Relaxed surfaces of CsNb7W2N36Si18 (P-6m2)

Miller indices refer to the conventional cell with roughly a = 8.8 Å, c = 12.9 Å. A slab's termination, or an adsorbate's site, needn't be the most stable one. Unless it was free, the lattice is the bulk crystal's, which may come from another functional.

A (0001) slab (2 Cs, 72 N, 14 Nb, 36 Si and 4 W atoms), relaxed in r2SCAN:
128
Lattice="8.8108 0 0 0 15.2607 0 0 0 29.4126" pbc="T T F"
Cs 0 15.241 8.477
N 1.461 0.842 11.212
N 4.405 0.844 11.218
N 7.35 0.842 11.212
N 0 3.38 11.202
N 2.932 3.388 11.214
N 5.879 3.388 11.214
N 1.468 5.931 11.196
N 4.405 5.93 11.207
N 7.343 5.931 11.196
N 0 8.475 11.215
N 2.934 8.482 11.21
N 5.877 8.482 11.21
N 1.471 11.03 11.219
N 4.405 11.029 11.204
N 7.34 11.03 11.219
N 0 13.576 11.215
N 2.931 13.573 11.21
N 5.88 13.573 11.21
Si 2.941 1.701 11.73
Si 5.869 1.701 11.73
Si 1.465 4.244 11.707
Si 4.405 4.241 11.711
Si 7.346 4.244 11.707
Si 0 6.776 11.698
Si 2.936 6.782 11.705
Si 5.874 6.782 11.705
Si 1.468 9.324 11.713
Si 4.405 9.327 11.71
Si 7.343 9.324 11.713
Si 0 11.863 11.732
Si 2.942 11.87 11.717
Si 5.869 11.87 11.717
Si 4.405 14.41 11.726
Si 0 1.706 11.767
Si 1.477 14.409 11.772
Si 7.334 14.409 11.772
N 2.953 1.702 13.449
N 5.857 1.702 13.449
N 4.405 4.21 13.436
N 1.426 4.257 13.437
N 7.385 4.257 13.437
N 0 6.732 13.432
N 2.933 6.781 13.428
N 5.877 6.781 13.428
N 1.446 9.342 13.44
N 4.405 9.333 13.432
N 7.365 9.342 13.44
N 2.976 11.9 13.446
N 5.835 11.9 13.446
N 0 1.691 13.467
N 0 11.854 13.452
N 1.466 14.415 13.472
N 4.405 14.367 13.452
N 7.344 14.415 13.472
Nb 0 0.001 14.74
Nb 2.966 0.007 14.722
Nb 5.845 0.007 14.722
W 4.405 2.543 14.707
Nb 1.488 2.566 14.715
Nb 7.323 2.566 14.715
W 0 5.087 14.699
Nb 2.927 5.058 14.691
Nb 5.883 5.058 14.691
Nb 1.439 7.637 14.69
Nb 4.405 7.631 14.673
Nb 7.371 7.637 14.69
W 0 10.174 14.706
Nb 2.918 10.197 14.697
Nb 5.893 10.197 14.697
Nb 1.478 12.688 14.721
W 4.405 12.717 14.714
Nb 7.333 12.688 14.721
N 2.939 6.784 15.941
N 5.872 6.784 15.941
N 4.405 9.321 15.946
N 0 1.703 15.981
N 2.959 1.712 15.973
N 5.852 1.712 15.973
N 4.405 4.224 15.961
N 1.429 4.269 15.967
N 7.381 4.269 15.967
N 0 6.737 15.961
N 1.452 9.332 15.964
N 7.359 9.332 15.964
N 0 11.841 15.976
N 2.98 11.887 15.975
N 5.831 11.887 15.975
N 1.472 14.411 15.984
N 4.405 14.363 15.981
N 7.339 14.411 15.984
Si 2.929 6.779 17.64
Si 5.882 6.779 17.64
Si 4.405 9.337 17.646
Si 0 1.696 17.703
Si 2.937 1.694 17.7
Si 5.874 1.694 17.7
Si 1.463 4.24 17.696
Si 4.405 4.232 17.681
Si 7.348 4.24 17.696
Si 0 6.78 17.687
Si 1.464 9.331 17.683
Si 7.347 9.331 17.683
Si 0 11.871 17.701
Si 2.94 11.874 17.706
Si 5.871 11.874 17.706
Si 1.469 14.413 17.707
Si 4.405 14.406 17.715
Si 7.342 14.413 17.707
N 4.405 0.845 18.197
N 1.471 0.851 18.203
N 7.339 0.851 18.203
N 0 3.398 18.209
N 2.935 3.399 18.193
N 5.876 3.399 18.193
N 1.474 5.942 18.202
N 4.405 5.945 18.197
N 7.337 5.942 18.202
N 0 8.474 18.194
N 2.944 8.473 18.201
N 5.867 8.473 18.201
N 1.473 11.018 18.199
N 4.405 11.01 18.21
N 7.337 11.018 18.199
N 0 13.56 18.205
N 2.938 13.561 18.216
N 5.873 13.561 18.216
Cs 4.405 7.61 20.936

A (0001) slab with O added as an adsorbate (2 Cs, 72 N, 14 Nb, 1 O, 36 Si and 4 W atoms, net moment 4 μB), relaxed in r2SCAN with the first 73 atoms held:
129
Lattice="8.8108 0 0 0 15.2607 0 0 0 29.4126" pbc="T T F"
Cs 0 15.241 7.227
N 1.468 5.931 9.946
N 7.343 5.931 9.946
N 1.461 0.842 9.962
N 4.405 0.844 9.968
N 7.35 0.842 9.962
N 0 3.38 9.952
N 2.932 3.388 9.964
N 5.879 3.388 9.964
N 4.405 5.93 9.957
N 0 8.475 9.965
N 2.934 8.482 9.96
N 5.877 8.482 9.96
N 1.471 11.03 9.969
N 4.405 11.029 9.954
N 7.34 11.03 9.969
N 0 13.576 9.965
N 2.931 13.573 9.96
N 5.88 13.573 9.96
Si 0 6.776 10.448
Si 0 1.706 10.517
Si 2.941 1.701 10.48
Si 5.869 1.701 10.48
Si 1.465 4.244 10.457
Si 4.405 4.241 10.461
Si 7.346 4.244 10.457
Si 2.936 6.782 10.455
Si 5.874 6.782 10.455
Si 1.468 9.324 10.463
Si 4.405 9.327 10.46
Si 7.343 9.324 10.463
Si 0 11.863 10.482
Si 2.942 11.87 10.467
Si 5.869 11.87 10.467
Si 1.477 14.409 10.522
Si 4.405 14.41 10.476
Si 7.334 14.409 10.522
N 0 1.691 12.217
N 2.953 1.702 12.199
N 5.857 1.702 12.199
N 4.405 4.21 12.186
N 1.426 4.257 12.187
N 7.385 4.257 12.187
N 0 6.732 12.182
N 2.933 6.781 12.178
N 5.877 6.781 12.178
N 1.446 9.342 12.19
N 4.405 9.333 12.182
N 7.365 9.342 12.19
N 0 11.854 12.202
N 2.976 11.9 12.196
N 5.835 11.9 12.196
N 1.466 14.415 12.222
N 4.405 14.367 12.202
N 7.344 14.415 12.222
W 0 5.087 13.449
Nb 2.927 5.058 13.441
Nb 5.883 5.058 13.441
Nb 1.439 7.637 13.44
Nb 4.405 7.631 13.423
Nb 7.371 7.637 13.44
Nb 2.918 10.197 13.447
Nb 5.893 10.197 13.447
Nb 0 0.001 13.49
Nb 2.966 0.007 13.472
Nb 5.845 0.007 13.472
W 4.405 2.543 13.457
Nb 1.488 2.566 13.465
Nb 7.323 2.566 13.465
W 0 10.174 13.456
Nb 1.478 12.688 13.471
W 4.405 12.717 13.464
Nb 7.333 12.688 13.471
N 7.42 9.367 14.536
N 2.961 1.716 14.717
N 5.845 1.71 14.717
N 8.81 1.698 14.723
N 4.402 4.218 14.699
N 1.426 4.271 14.705
N 7.374 4.269 14.709
N 0.016 6.737 14.702
N 2.933 6.785 14.686
N 5.87 6.793 14.687
N 1.448 9.328 14.702
N 4.41 9.32 14.682
N 0 11.844 14.721
N 2.973 11.879 14.722
N 5.845 11.892 14.722
N 1.472 14.409 14.726
N 4.401 14.365 14.722
N 7.34 14.406 14.728
Si 1.459 4.249 16.448
Si 4.403 4.244 16.433
Si 7.343 4.251 16.448
Si 2.932 6.787 16.417
Si 5.882 6.814 16.419
Si 1.434 9.321 16.449
Si 4.43 9.32 16.41
Si 2.935 1.695 16.452
Si 5.871 1.695 16.452
Si 8.808 1.695 16.453
Si 8.798 6.812 16.456
Si 5.893 11.841 16.472
Si 8.79 11.837 16.469
Si 2.94 11.86 16.462
Si 1.465 14.402 16.457
Si 4.406 14.397 16.464
Si 7.34 14.402 16.46
N 1.469 0.847 16.94
N 4.403 0.841 16.937
N 7.337 0.847 16.94
N 2.931 3.399 16.926
N 5.873 3.4 16.927
N 8.807 3.398 16.943
N 1.466 5.943 16.924
N 4.405 5.942 16.912
N 7.336 5.948 16.932
N 2.937 8.483 16.909
N 1.469 11.012 16.937
N 4.409 11.003 16.948
N 5.871 13.553 16.949
N 8.81 13.551 16.936
N 0.004 8.473 16.98
N 5.845 8.467 16.976
N 7.341 11.021 16.989
N 2.936 13.554 16.954
Si 7.338 9.32 17.629
O 7.239 9.27 19.182
Cs 4.863 8.466 20.106

A (0001) slab with O added as an adsorbate (2 Cs, 72 N, 14 Nb, 1 O, 36 Si and 4 W atoms, net moment 3 μB), relaxed in r2SCAN with the first 73 atoms held:
129
Lattice="8.8108 0 0 0 15.2607 0 0 0 29.4126" pbc="T T F"
Cs 0 15.241 7.227
N 1.468 5.931 9.946
N 7.343 5.931 9.946
N 1.461 0.842 9.962
N 4.405 0.844 9.968
N 7.35 0.842 9.962
N 0 3.38 9.952
N 2.932 3.388 9.964
N 5.879 3.388 9.964
N 4.405 5.93 9.957
N 0 8.475 9.965
N 2.934 8.482 9.96
N 5.877 8.482 9.96
N 1.471 11.03 9.969
N 4.405 11.029 9.954
N 7.34 11.03 9.969
N 0 13.576 9.965
N 2.931 13.573 9.96
N 5.88 13.573 9.96
Si 0 6.776 10.448
Si 0 1.706 10.517
Si 2.941 1.701 10.48
Si 5.869 1.701 10.48
Si 1.465 4.244 10.457
Si 4.405 4.241 10.461
Si 7.346 4.244 10.457
Si 2.936 6.782 10.455
Si 5.874 6.782 10.455
Si 1.468 9.324 10.463
Si 4.405 9.327 10.46
Si 7.343 9.324 10.463
Si 0 11.863 10.482
Si 2.942 11.87 10.467
Si 5.869 11.87 10.467
Si 1.477 14.409 10.522
Si 4.405 14.41 10.476
Si 7.334 14.409 10.522
N 0 1.691 12.217
N 2.953 1.702 12.199
N 5.857 1.702 12.199
N 4.405 4.21 12.186
N 1.426 4.257 12.187
N 7.385 4.257 12.187
N 0 6.732 12.182
N 2.933 6.781 12.178
N 5.877 6.781 12.178
N 1.446 9.342 12.19
N 4.405 9.333 12.182
N 7.365 9.342 12.19
N 0 11.854 12.202
N 2.976 11.9 12.196
N 5.835 11.9 12.196
N 1.466 14.415 12.222
N 4.405 14.367 12.202
N 7.344 14.415 12.222
W 0 5.087 13.449
Nb 2.927 5.058 13.441
Nb 5.883 5.058 13.441
Nb 1.439 7.637 13.44
Nb 4.405 7.631 13.423
Nb 7.371 7.637 13.44
Nb 2.918 10.197 13.447
Nb 5.893 10.197 13.447
Nb 0 0.001 13.49
Nb 2.966 0.007 13.472
Nb 5.845 0.007 13.472
W 4.405 2.543 13.457
Nb 1.488 2.566 13.465
Nb 7.323 2.566 13.465
W 0 10.174 13.456
Nb 1.478 12.688 13.471
W 4.405 12.717 13.464
Nb 7.333 12.688 13.471
N 0.002 6.677 14.539
N 0 1.705 14.727
N 2.965 1.713 14.716
N 5.846 1.711 14.714
N 4.404 4.22 14.698
N 1.439 4.257 14.706
N 7.374 4.258 14.712
N 2.938 6.784 14.677
N 5.873 6.782 14.689
N 1.436 9.337 14.708
N 4.403 9.322 14.694
N 7.374 9.338 14.706
N 0 11.837 14.716
N 2.981 11.887 14.715
N 5.829 11.887 14.715
N 1.468 14.412 14.728
N 4.405 14.362 14.724
N 7.343 14.412 14.728
Si 5.875 1.707 16.449
Si 4.409 4.247 16.433
Si 1.454 4.277 16.446
Si 2.91 6.78 16.405
Si 5.906 6.782 16.432
Si 4.405 9.317 16.431
Si 0.001 1.709 16.456
Si 2.938 1.704 16.45
Si 7.361 4.283 16.462
Si 1.441 9.3 16.455
Si 7.363 9.302 16.455
Si -0.001 11.862 16.456
Si 2.939 11.864 16.458
Si 5.871 11.864 16.459
Si 1.469 14.413 16.459
Si 4.406 14.407 16.466
Si 7.342 14.414 16.459
N 4.407 0.848 16.937
N 1.472 0.855 16.943
N 7.34 0.855 16.941
N 0.004 3.408 16.949
N 2.934 3.406 16.93
N 5.88 3.406 16.923
N 4.402 5.945 16.909
N 2.931 8.469 16.923
N 5.876 8.476 16.918
N 1.473 11.015 16.924
N 4.404 11.01 16.939
N 7.337 11.017 16.923
N 0 13.56 16.943
N 1.495 5.935 16.982
N 7.333 5.944 16.991
N 8.806 8.491 16.993
N 2.937 13.56 16.952
N 5.873 13.561 16.952
Si 8.807 6.793 17.634
O 0.104 6.745 19.186
Cs 2.506 6.003 20.101

A (0001) slab (2 Cs, 72 N, 14 Nb, 36 Si and 4 W atoms, net moment 4 μB), relaxed in r2SCAN with the first 73 atoms held:
128
Lattice="8.8108 0 0 0 15.2607 0 0 0 29.4126" pbc="T T F"
Cs 0 15.241 7.227
N 1.468 5.931 9.946
N 7.343 5.931 9.946
N 1.461 0.842 9.962
N 4.405 0.844 9.968
N 7.35 0.842 9.962
N 0 3.38 9.952
N 2.932 3.388 9.964
N 5.879 3.388 9.964
N 4.405 5.93 9.957
N 0 8.475 9.965
N 2.934 8.482 9.96
N 5.877 8.482 9.96
N 1.471 11.03 9.969
N 4.405 11.029 9.954
N 7.34 11.03 9.969
N 0 13.576 9.965
N 2.931 13.573 9.96
N 5.88 13.573 9.96
Si 0 6.776 10.448
Si 0 1.706 10.517
Si 2.941 1.701 10.48
Si 5.869 1.701 10.48
Si 1.465 4.244 10.457
Si 4.405 4.241 10.461
Si 7.346 4.244 10.457
Si 2.936 6.782 10.455
Si 5.874 6.782 10.455
Si 1.468 9.324 10.463
Si 4.405 9.327 10.46
Si 7.343 9.324 10.463
Si 0 11.863 10.482
Si 2.942 11.87 10.467
Si 5.869 11.87 10.467
Si 1.477 14.409 10.522
Si 4.405 14.41 10.476
Si 7.334 14.409 10.522
N 0 1.691 12.217
N 2.953 1.702 12.199
N 5.857 1.702 12.199
N 4.405 4.21 12.186
N 1.426 4.257 12.187
N 7.385 4.257 12.187
N 0 6.732 12.182
N 2.933 6.781 12.178
N 5.877 6.781 12.178
N 1.446 9.342 12.19
N 4.405 9.333 12.182
N 7.365 9.342 12.19
N 0 11.854 12.202
N 2.976 11.9 12.196
N 5.835 11.9 12.196
N 1.466 14.415 12.222
N 4.405 14.367 12.202
N 7.344 14.415 12.222
W 0 5.087 13.449
Nb 2.927 5.058 13.441
Nb 5.883 5.058 13.441
Nb 1.439 7.637 13.44
Nb 4.405 7.631 13.423
Nb 7.371 7.637 13.44
Nb 2.918 10.197 13.447
Nb 5.893 10.197 13.447
Nb 0 0.001 13.49
Nb 2.966 0.007 13.472
Nb 5.845 0.007 13.472
W 4.405 2.543 13.457
Nb 1.488 2.566 13.465
Nb 7.323 2.566 13.465
W 0 10.174 13.456
Nb 1.478 12.688 13.471
W 4.405 12.717 13.464
Nb 7.333 12.688 13.471
N 7.412 9.366 14.556
N 0.001 1.7 14.727
N 2.962 1.714 14.721
N 5.851 1.712 14.721
N 4.402 4.219 14.707
N 1.433 4.264 14.713
N 7.374 4.272 14.717
N 0.013 6.752 14.711
N 2.942 6.789 14.686
N 5.875 6.795 14.692
N 1.446 9.328 14.713
N 4.413 9.319 14.694
N 8.807 11.838 14.727
N 2.973 11.875 14.728
N 5.847 11.889 14.727
N 1.47 14.407 14.73
N 4.402 14.371 14.727
N 7.344 14.405 14.731
Si 2.938 1.694 16.449
Si 5.874 1.694 16.449
Si 1.464 4.239 16.442
Si 4.405 4.232 16.429
Si 7.347 4.24 16.445
Si 2.929 6.779 16.387
Si 5.887 6.786 16.394
Si 8.808 6.786 16.437
Si 1.454 9.333 16.433
Si 4.413 9.336 16.398
Si 0 1.695 16.451
Si 2.94 11.872 16.457
Si 5.874 11.868 16.456
Si 8.81 11.861 16.454
Si 1.469 14.41 16.454
Si 4.405 14.406 16.461
Si 7.342 14.409 16.456
N 1.472 0.849 16.948
N 4.405 0.845 16.946
N 7.34 0.849 16.948
N 2.935 3.398 16.941
N 5.876 3.4 16.943
N 1.475 5.941 16.945
N 4.406 5.944 16.936
N 2.941 8.477 16.937
N 0.002 13.556 16.949
N 0 3.398 16.955
N 7.339 5.947 16.951
N 0.021 8.462 16.996
N 5.833 8.454 17.008
N 1.47 11.015 16.955
N 4.41 11.007 16.96
N 7.339 11.041 17
N 2.938 13.558 16.963
N 5.871 13.56 16.961
Si 7.341 9.326 17.405
Cs 4.331 7.614 19.715
